Relaxed structures from a DFT study of Ruddlesden-Popper Sr2TiO4; (001) film clamped to the lattice of SrVO3

They can include metastable forms, forms that only their symmetry keeps from distorting, and reference structures, such as a clean host or a free molecule. Many lattices were held, and may come from another functional. Learned potentials proposed many of the starting structures, and made any amorphous part.

A crystal, started in the Ruddlesden–Popper n = 1 structure (Sr2TiO4), relaxed in r2SCAN+rVV10 while clamped as a (001) film:
{"group": "I4/mmm", "cell": {"a": 3.818, "c": 12.681}, "sites": [["O", "4c", 0, 0.5, 0], ["O", "4e", 0, 0, 0.1581], ["Sr", "4e", 0, 0, 0.3536], ["Ti", "2a", 0, 0, 0]]}

A crystal, started in the Ruddlesden–Popper n = 1 structure (Sr2TiO4), relaxed in LDA while clamped as a (001) film:
{"group": "I4/mmm", "cell": {"a": 3.776, "c": 12.503}, "sites": [["O", "4c", 0, 0.5, 0], ["O", "4e", 0, 0, 0.1588], ["Sr", "4e", 0, 0, 0.3538], ["Ti", "2a", 0, 0, 0]]}

A crystal, started in the Ruddlesden–Popper n = 1 structure (Sr2TiO4), loosely relaxed in PBEsol while clamped as a (001) film:
{"group": "I4/mmm", "cell": {"a": 3.811, "c": 12.634}, "sites": [["O", "4c", 0, 0.5, 0], ["O", "4e", 0, 0, 0.3416], ["Sr", "4e", 0, 0, 0.1462], ["Ti", "2b", 0, 0, 0.5]]}
